Relaxed structures from a DFT study of a neutral C atom on Si's site in Cl-covered Si(110)

They can include metastable forms and reference structures, such as a clean host or a free molecule. Learned potentials proposed many of the starting structures, and made any amorphous part.

A slab (CCl12H12Si107), relaxed in r2SCAN+rVV10 with the first 24 atoms held:
132
Lattice="11.5311 0 0 0 10.8716 0 0 0 30" pbc="T T F"
H 0 0.499 6
H 3.844 0.499 6
H 7.687 0.499 6
H 1.922 3.578 6
H 5.766 3.578 6
H 9.609 3.578 6
H 0 5.934 6
H 3.844 5.934 6
H 7.687 5.934 6
H 1.922 9.014 6
H 5.766 9.014 6
H 9.609 9.014 6
Si 0 1.359 7.217
Si 3.844 1.359 7.217
Si 7.687 1.359 7.217
Si 1.922 2.718 7.217
Si 5.766 2.718 7.217
Si 9.609 2.718 7.217
Si 0 6.795 7.217
Si 3.844 6.795 7.217
Si 7.687 6.795 7.217
Si 1.922 8.154 7.217
Si 5.766 8.154 7.217
Si 9.609 8.154 7.217
Si 0 -0.001 9.132
Si 1.921 4.078 9.129
Si 5.766 4.079 9.128
Si 9.61 4.078 9.129
Si 0 5.436 9.132
Si 3.843 5.436 9.132
Si 7.688 5.436 9.132
Si 1.921 9.513 9.131
Si 5.766 9.512 9.13
Si 9.61 9.513 9.13
Si 3.844 10.87 9.129
Si 7.687 10.87 9.129
Si 3.843 1.36 11.045
Si 7.688 1.36 11.045
Si 1.921 2.717 11.046
Si 5.765 2.718 11.044
Si 9.61 2.717 11.046
Si 5.765 8.153 11.049
Si 0 1.359 11.052
Si 0 6.795 11.054
Si 3.843 6.794 11.055
Si 7.688 6.794 11.055
Si 1.921 8.154 11.05
Si 9.61 8.154 11.05
Si 0 0.001 12.976
Si 3.842 0.002 12.967
Si 7.689 0.002 12.967
Si 1.92 4.074 12.968
Si 5.765 4.077 12.962
Si 9.611 4.074 12.968
Si 0 5.434 12.977
Si 3.842 5.434 12.978
Si 7.689 5.434 12.978
Si 1.921 9.513 12.971
Si 5.765 9.515 12.967
Si 9.61 9.513 12.971
Si 0 1.348 14.908
Si 3.841 1.363 14.886
Si 7.69 1.363 14.886
Si 1.915 2.72 14.891
Si 5.765 2.72 14.879
Si 9.616 2.72 14.891
Si 0 6.793 14.902
Si 3.841 6.796 14.902
Si 7.689 6.796 14.902
Si 1.919 8.151 14.89
Si 5.765 8.152 14.885
Si 9.612 8.151 14.89
Si 1.914 4.086 16.807
Si 5.765 4.094 16.786
Si 9.617 4.086 16.807
Si 3.839 5.44 16.83
Si 7.692 5.44 16.831
Si 0 5.462 16.849
Si 1.929 9.497 16.817
Si 5.765 9.509 16.802
Si 9.602 9.497 16.817
Si 0 10.856 16.838
Si 3.838 10.863 16.795
Si 7.693 10.863 16.795
Si 3.841 1.361 18.699
Si 7.69 1.361 18.699
Si 1.919 2.724 18.717
Si 5.765 2.695 18.659
Si 9.612 2.724 18.717
Si 5.765 8.135 18.712
Si 0 1.364 18.752
Si 3.867 6.762 18.786
Si 7.664 6.762 18.786
Si 0 6.851 18.776
Si 1.958 8.16 18.759
Si 9.573 8.16 18.759
Si 3.899 0.04 20.641
Si 7.632 0.04 20.641
Si 1.905 4.141 20.593
Si 9.626 4.141 20.593
Si 5.765 9.515 20.599
Si 1.959 9.576 20.644
Si 9.571 9.576 20.644
Si 5.766 3.895 20.658
Si 3.894 5.356 20.707
Si 7.637 5.356 20.707
Si 0 5.49 20.693
Si 0 10.859 20.67
C 5.766 2.648 22.135
Si 4.112 1.631 22.365
Si 7.419 1.631 22.365
Si 1.994 2.73 22.421
Si 9.537 2.73 22.421
Si 0 1.438 22.504
Si 5.765 8.138 22.483
Si 1.964 8.168 22.5
Si 9.567 8.168 22.5
Si 3.86 6.813 22.56
Si 7.671 6.814 22.56
Si 0 6.92 22.579
Cl 5.765 3.806 23.548
Cl 1.923 3.666 24.241
Cl 9.607 3.666 24.241
Cl 4.09 0.965 24.299
Cl 7.441 0.965 24.299
Cl 5.765 9.092 24.294
Cl 2.061 9.179 24.281
Cl 9.47 9.179 24.281
Cl 0 0.771 24.444
Cl 3.88 6.177 24.52
Cl 7.651 6.177 24.52
Cl 0 6.253 24.523

A slab (CCl12H12Si107), relaxed in r2SCAN+rVV10 with the first 24 atoms held:
132
Lattice="11.5311 0 0 0 10.8716 0 0 0 30" pbc="T T F"
H 0 0.499 6
H 3.844 0.499 6
H 7.687 0.499 6
H 1.922 3.578 6
H 5.766 3.578 6
H 9.609 3.578 6
H 0 5.934 6
H 3.844 5.934 6
H 7.687 5.934 6
H 1.922 9.014 6
H 5.766 9.014 6
H 9.609 9.014 6
Si 0 1.359 7.217
Si 3.844 1.359 7.217
Si 7.687 1.359 7.217
Si 1.922 2.718 7.217
Si 5.766 2.718 7.217
Si 9.609 2.718 7.217
Si 0 6.795 7.217
Si 3.844 6.795 7.217
Si 7.687 6.795 7.217
Si 1.922 8.154 7.217
Si 5.766 8.154 7.217
Si 9.609 8.154 7.217
Si 0 -0.001 9.131
Si 3.844 0.001 9.132
Si 7.687 0.001 9.132
Si 1.922 4.078 9.128
Si 5.766 4.076 9.135
Si 9.609 4.078 9.128
Si 0 5.435 9.131
Si 3.844 5.434 9.129
Si 7.687 5.434 9.129
Si 1.923 9.514 9.129
Si 5.766 9.513 9.129
Si 9.608 9.514 9.129
Si 0 1.361 11.05
Si 1.92 2.721 11.047
Si 9.611 2.721 11.047
Si 3.844 6.79 11.05
Si 7.687 6.79 11.05
Si 5.765 8.149 11.045
Si 1.923 8.151 11.044
Si 9.608 8.151 11.044
Si 3.843 1.362 11.051
Si 7.688 1.362 11.051
Si 5.765 2.72 11.061
Si 0 6.795 11.051
Si 1.916 4.076 12.97
Si 5.765 4.075 12.991
Si 9.615 4.076 12.97
Si 0 5.447 12.982
Si 3.842 5.433 12.974
Si 7.688 5.433 12.974
Si 1.922 9.513 12.96
Si 5.765 9.511 12.961
Si 9.609 9.513 12.96
Si 0 10.869 12.969
Si 3.845 10.87 12.969
Si 7.686 10.87 12.969
Si 0 1.333 14.907
Si 3.844 1.356 14.892
Si 7.687 1.356 14.892
Si 1.916 2.705 14.882
Si 5.765 2.708 14.916
Si 9.614 2.705 14.882
Si 0 6.811 14.909
Si 3.843 6.8 14.889
Si 7.688 6.8 14.889
Si 1.931 8.168 14.886
Si 5.765 8.159 14.882
Si 9.6 8.168 14.886
Si 3.87 0.039 16.839
Si 7.66 0.039 16.839
Si 1.923 4.066 16.794
Si 5.765 4.085 16.834
Si 9.607 4.066 16.794
Si 0 5.423 16.816
Si 3.846 5.431 16.802
Si 7.685 5.431 16.802
Si 1.959 9.508 16.82
Si 5.765 9.522 16.8
Si 9.572 9.508 16.82
Si 0 10.831 16.836
Si 0 1.338 18.742
Si 1.916 2.696 18.703
Si 9.615 2.696 18.703
Si 0 6.789 18.735
Si 1.957 8.087 18.699
Si 5.765 8.137 18.697
Si 9.574 8.087 18.699
Si 3.894 1.431 18.766
Si 7.637 1.431 18.766
Si 3.895 6.725 18.764
Si 7.636 6.725 18.764
Si 5.765 2.916 18.888
C 5.765 4.09 20.472
Si 1.94 9.498 20.547
Si 9.59 9.498 20.547
Si 1.979 4.1 20.569
Si 9.552 4.1 20.568
Si 4.116 5.218 20.612
Si 7.415 5.218 20.612
Si 5.765 9.503 20.602
Si 0 10.799 20.633
Si 3.85 10.842 20.615
Si 7.681 10.842 20.615
Si 0 5.433 20.657
Si 5.766 2.893 21.97
Si 3.889 1.515 22.354
Si 7.642 1.515 22.354
Si 1.894 2.687 22.4
Si 9.637 2.687 22.399
Si 1.986 8.069 22.363
Si 9.545 8.069 22.363
Si 0 1.35 22.49
Si 3.904 6.714 22.469
Si 7.627 6.714 22.469
Si 0 6.87 22.524
Si 5.765 8.103 22.471
Cl 5.766 3.991 23.698
Cl 2.139 9.169 24.089
Cl 9.392 9.169 24.089
Cl 1.878 3.642 24.21
Cl 9.653 3.642 24.209
Cl 4.085 0.957 24.318
Cl 7.446 0.957 24.318
Cl 5.765 9.049 24.281
Cl 0 0.686 24.432
Cl 3.761 6.214 24.468
Cl 7.769 6.214 24.468
Cl 0 6.274 24.491

A slab (CCl12H12Si107), relaxed in r2SCAN+rVV10 with the first 24 atoms held:
132
Lattice="11.5311 0 0 0 10.8716 0 0 0 30" pbc="T T F"
H 0 0.499 6
H 3.844 0.499 6
H 7.687 0.499 6
H 1.922 3.578 6
H 5.766 3.578 6
H 9.609 3.578 6
H 0 5.934 6
H 3.844 5.934 6
H 7.687 5.934 6
H 1.922 9.014 6
H 5.766 9.014 6
H 9.609 9.014 6
Si 0 1.359 7.217
Si 3.844 1.359 7.217
Si 7.687 1.359 7.217
Si 1.922 2.718 7.217
Si 5.766 2.718 7.217
Si 9.609 2.718 7.217
Si 0 6.795 7.217
Si 3.844 6.795 7.217
Si 7.687 6.795 7.217
Si 1.922 8.154 7.217
Si 5.766 8.154 7.217
Si 9.609 8.154 7.217
Si 0 -0.001 9.13
Si 3.844 0.003 9.131
Si 7.687 0.003 9.131
Si 1.921 4.076 9.129
Si 5.766 4.073 9.141
Si 9.611 4.076 9.129
Si 0 5.434 9.129
Si 3.844 5.432 9.131
Si 7.687 5.432 9.131
Si 1.923 9.516 9.127
Si 5.766 9.517 9.126
Si 9.608 9.516 9.127
Si 1.917 2.719 11.05
Si 9.615 2.719 11.05
Si 0 6.798 11.045
Si 3.845 6.794 11.048
Si 7.686 6.794 11.048
Si 1.924 8.151 11.041
Si 5.766 8.152 11.038
Si 9.607 8.151 11.041
Si 0 1.349 11.056
Si 3.843 1.364 11.05
Si 7.688 1.364 11.05
Si 5.766 2.721 11.075
Si 1.917 4.089 12.964
Si 5.766 4.084 13.009
Si 9.614 4.089 12.964
Si 3.845 5.438 12.973
Si 7.686 5.438 12.973
Si 0 5.462 12.982
Si 1.933 9.498 12.965
Si 5.766 9.507 12.955
Si 9.598 9.498 12.965
Si 0 10.853 12.979
Si 3.845 10.866 12.961
Si 7.687 10.866 12.961
Si 0 1.368 14.883
Si 3.848 1.363 14.873
Si 7.683 1.362 14.873
Si 1.925 2.723 14.874
Si 5.766 2.714 14.94
Si 9.606 2.723 14.874
Si 0 6.838 14.906
Si 3.872 6.758 14.919
Si 7.659 6.758 14.919
Si 5.766 8.147 14.873
Si 1.96 8.161 14.902
Si 9.572 8.161 14.902
Si 0 0.014 16.806
Si 3.897 0.076 16.836
Si 7.634 0.076 16.836
Si 1.921 4.093 16.784
Si 9.61 4.093 16.784
Si 3.893 5.368 16.85
Si 7.638 5.368 16.85
Si 0 5.452 16.802
Si 5.765 9.525 16.773
Si 1.956 9.574 16.791
Si 9.575 9.574 16.791
Si 5.765 3.883 17.01
C 5.765 2.722 18.619
Si 0 1.386 18.717
Si 4.114 1.573 18.694
Si 7.417 1.573 18.694
Si 1.989 2.727 18.68
Si 9.542 2.726 18.68
Si 0 6.83 18.708
Si 3.845 6.802 18.715
Si 7.686 6.802 18.715
Si 1.932 8.165 18.652
Si 5.765 8.156 18.68
Si 9.598 8.165 18.652
Si 5.765 3.895 20.197
Si 1.966 9.611 20.475
Si 9.565 9.611 20.475
Si 0 0.002 20.616
Si 3.904 0.078 20.571
Si 7.626 0.078 20.571
Si 1.915 4.115 20.557
Si 9.615 4.115 20.557
Si 3.898 5.346 20.564
Si 7.632 5.346 20.564
Si 0 5.457 20.622
Si 5.765 9.539 20.569
Si 5.765 2.679 22.179
Si 1.983 8.178 22.3
Si 9.548 8.178 22.3
Si 1.914 2.722 22.42
Si 9.617 2.722 22.42
Si 3.867 6.797 22.441
Si 7.664 6.797 22.441
Si 0 6.955 22.424
Si 5.765 8.127 22.413
Si 0 1.409 22.498
Si 3.851 1.437 22.486
Si 7.68 1.437 22.485
Cl 5.765 4.026 23.721
Cl 2.046 9.217 24.065
Cl 9.485 9.217 24.064
Cl 1.879 3.708 24.213
Cl 9.652 3.708 24.213
Cl 5.765 9.11 24.205
Cl 3.744 6.283 24.433
Cl 7.787 6.283 24.433
Cl 0 6.352 24.387
Cl 0 0.77 24.451
Cl 3.953 0.899 24.465
Cl 7.578 0.899 24.465

A slab (CCl12H12Si107), relaxed in r2SCAN+rVV10 with the first 24 atoms held:
132
Lattice="11.5311 0 0 0 10.8716 0 0 0 30" pbc="T T F"
H 0 0.499 6
H 3.844 0.499 6
H 7.687 0.499 6
H 1.922 3.578 6
H 5.766 3.578 6
H 9.609 3.578 6
H 0 5.934 6
H 3.844 5.934 6
H 7.687 5.934 6
H 1.922 9.014 6
H 5.766 9.014 6
H 9.609 9.014 6
Si 0 1.359 7.217
Si 3.844 1.359 7.217
Si 7.687 1.359 7.217
Si 1.922 2.718 7.217
Si 5.766 2.718 7.217
Si 9.609 2.718 7.217
Si 0 6.795 7.217
Si 3.844 6.795 7.217
Si 7.687 6.795 7.217
Si 1.922 8.154 7.217
Si 5.766 8.154 7.217
Si 9.609 8.154 7.217
Si 3.846 0 9.129
Si 7.685 0 9.129
Si 1.918 4.077 9.13
Si 9.613 4.077 9.13
Si 0 5.444 9.135
Si 3.844 5.43 9.129
Si 7.687 5.43 9.129
Si 1.924 9.516 9.126
Si 5.766 9.515 9.123
Si 9.607 9.516 9.126
Si 0 10.868 9.127
Si 5.765 4.071 9.151
Si 3.846 1.358 11.049
Si 7.685 1.358 11.049
Si 1.917 2.706 11.041
Si 9.613 2.706 11.041
Si 3.846 6.798 11.039
Si 7.685 6.798 11.039
Si 1.934 8.166 11.048
Si 5.766 8.157 11.037
Si 9.597 8.166 11.048
Si 0 1.334 11.059
Si 5.765 2.713 11.091
Si 0 6.814 11.054
Si 1.925 4.071 12.95
Si 9.606 4.071 12.95
Si 3.873 0.037 12.992
Si 7.658 0.037 12.992
Si 5.765 4.079 13.031
Si 0 5.426 12.954
Si 3.849 5.431 12.952
Si 7.682 5.431 12.952
Si 1.96 9.504 12.986
Si 5.765 9.518 12.954
Si 9.571 9.504 12.986
Si 0 10.827 12.982
Si 0 1.343 14.876
Si 3.892 1.427 14.919
Si 7.639 1.427 14.919
Si 1.92 2.701 14.859
Si 9.611 2.701 14.859
Si 3.898 6.718 14.913
Si 7.633 6.718 14.913
Si 0 6.781 14.873
Si 1.956 8.092 14.879
Si 5.765 8.141 14.856
Si 9.575 8.092 14.879
Si 5.765 2.91 15.11
C 5.766 4.07 16.733
Si 1.93 9.496 16.747
Si 9.601 9.496 16.747
Si 1.989 4.067 16.756
Si 9.542 4.067 16.756
Si 4.111 5.23 16.776
Si 7.42 5.23 16.776
Si 0 5.415 16.782
Si 5.765 9.505 16.767
Si 0 10.843 16.787
Si 3.843 10.864 16.778
Si 7.688 10.864 16.778
Si 5.766 2.905 18.342
Si 3.894 1.433 18.632
Si 7.637 1.433 18.632
Si 1.92 2.7 18.65
Si 9.611 2.699 18.65
Si 1.958 8.081 18.605
Si 9.573 8.081 18.605
Si 0 1.348 18.7
Si 3.897 6.713 18.658
Si 7.634 6.713 18.658
Si 0 6.786 18.689
Si 5.765 8.13 18.672
Si 5.765 4.104 20.362
Si 1.921 4.093 20.53
Si 9.61 4.093 20.531
Si 1.966 9.524 20.459
Si 9.565 9.524 20.459
Si 3.876 0.02 20.557
Si 7.654 0.02 20.557
Si 0 5.424 20.613
Si 3.851 5.415 20.624
Si 7.68 5.415 20.623
Si 5.765 9.52 20.554
Si 0 10.807 20.583
Si 5.765 2.695 22.2
Si 1.948 8.166 22.339
Si 9.583 8.166 22.339
Si 3.851 1.423 22.438
Si 7.68 1.423 22.438
Si 1.91 2.689 22.374
Si 9.621 2.689 22.374
Si 0 6.898 22.445
Si 5.765 8.137 22.428
Si 0 1.368 22.466
Si 3.842 6.841 22.498
Si 7.689 6.841 22.499
Cl 5.766 3.915 23.849
Cl 1.896 3.704 24.15
Cl 1.955 9.232 24.087
Cl 9.576 9.232 24.087
Cl 9.635 3.703 24.15
Cl 5.766 9.112 24.225
Cl 0 0.822 24.45
Cl 3.938 0.865 24.413
Cl 7.592 0.865 24.413
Cl 0 6.305 24.413
Cl 3.765 6.279 24.476
Cl 7.766 6.279 24.476

A slab (CCl12H12Si107), relaxed in r2SCAN+rVV10 with the first 24 atoms held:
132
Lattice="11.5311 0 0 0 10.8716 0 0 0 30" pbc="T T F"
H 0 0.499 6
H 3.844 0.499 6
H 7.687 0.499 6
H 1.922 3.578 6
H 5.766 3.578 6
H 9.609 3.578 6
H 0 5.934 6
H 3.844 5.934 6
H 7.687 5.934 6
H 1.922 9.014 6
H 5.766 9.014 6
H 9.609 9.014 6
Si 0 1.359 7.217
Si 3.844 1.359 7.217
Si 7.687 1.359 7.217
Si 1.922 2.718 7.217
Si 5.766 2.718 7.217
Si 9.609 2.718 7.217
Si 0 6.795 7.217
Si 3.844 6.795 7.217
Si 7.687 6.795 7.217
Si 1.922 8.154 7.217
Si 5.766 8.154 7.217
Si 9.609 8.154 7.217
Si 3.872 0.035 9.148
Si 7.659 0.035 9.148
Si 1.926 4.075 9.121
Si 9.605 4.075 9.121
Si 0 5.424 9.117
Si 3.853 5.425 9.114
Si 7.678 5.425 9.114
Si 1.955 9.506 9.143
Si 5.766 9.52 9.118
Si 9.576 9.506 9.143
Si 0 10.837 9.126
Si 5.766 4.067 9.178
Si 0 1.341 11.024
Si 1.919 2.7 11.023
Si 9.612 2.7 11.023
Si 0 6.787 11.026
Si 1.957 8.095 11.041
Si 5.766 8.141 11.015
Si 9.574 8.095 11.041
Si 3.889 1.424 11.073
Si 7.642 1.424 11.073
Si 3.899 6.718 11.066
Si 7.632 6.718 11.066
Si 5.765 2.902 11.271
Si 1.989 4.068 12.918
C 5.765 4.067 12.904
Si 9.542 4.068 12.918
Si 4.112 5.228 12.924
Si 7.419 5.228 12.924
Si 0 5.417 12.928
Si 1.931 9.494 12.916
Si 5.765 9.506 12.923
Si 9.6 9.494 12.916
Si 0 10.84 12.929
Si 3.843 10.864 12.929
Si 7.688 10.864 12.929
Si 5.766 2.909 14.535
Si 0 1.343 14.835
Si 3.892 1.429 14.782
Si 7.639 1.43 14.781
Si 1.92 2.704 14.816
Si 9.611 2.704 14.816
Si 3.9 6.711 14.793
Si 7.631 6.711 14.793
Si 0 6.78 14.835
Si 1.958 8.087 14.784
Si 5.766 8.137 14.828
Si 9.573 8.087 14.784
Si 5.765 4.081 16.612
Si 3.872 0.037 16.712
Si 7.659 0.037 16.712
Si 1.925 4.071 16.722
Si 9.606 4.071 16.723
Si 1.961 9.503 16.672
Si 5.765 9.518 16.723
Si 9.57 9.503 16.672
Si 0 10.825 16.728
Si 0 5.426 16.759
Si 3.85 5.43 16.761
Si 7.681 5.43 16.761
Si 5.765 2.703 18.529
Si 1.917 2.698 18.619
Si 9.614 2.698 18.619
Si 1.934 8.162 18.601
Si 5.766 8.153 18.631
Si 9.597 8.162 18.601
Si 0 1.333 18.661
Si 3.846 1.359 18.663
Si 7.685 1.359 18.663
Si 0 6.819 18.661
Si 3.845 6.802 18.68
Si 7.686 6.802 18.68
Si 5.766 4.095 20.417
Si 1.915 4.096 20.496
Si 9.617 4.096 20.496
Si 1.925 9.533 20.491
Si 5.766 9.527 20.519
Si 9.606 9.533 20.49
Si 0 5.439 20.588
Si 3.844 5.418 20.592
Si 7.688 5.418 20.592
Si 0 10.855 20.598
Si 3.847 10.859 20.59
Si 7.685 10.859 20.59
Si 5.765 2.712 22.28
Si 1.928 8.146 22.346
Si 9.603 8.146 22.346
Si 7.685 1.428 22.45
Si 1.917 2.714 22.357
Si 9.613 2.714 22.357
Si 5.765 8.137 22.375
Si 0 1.416 22.468
Si 3.846 1.428 22.451
Si 3.842 6.843 22.473
Si 7.688 6.843 22.473
Si 0 6.863 22.466
Cl 5.766 3.835 23.992
Cl 1.917 3.755 24.117
Cl 9.613 3.755 24.118
Cl 1.94 9.219 24.089
Cl 5.765 9.174 24.138
Cl 9.592 9.219 24.088
Cl 0 0.85 24.445
Cl 3.882 0.873 24.43
Cl 7.649 0.872 24.429
Cl 0 6.297 24.443
Cl 3.816 6.296 24.456
Cl 7.715 6.297 24.457
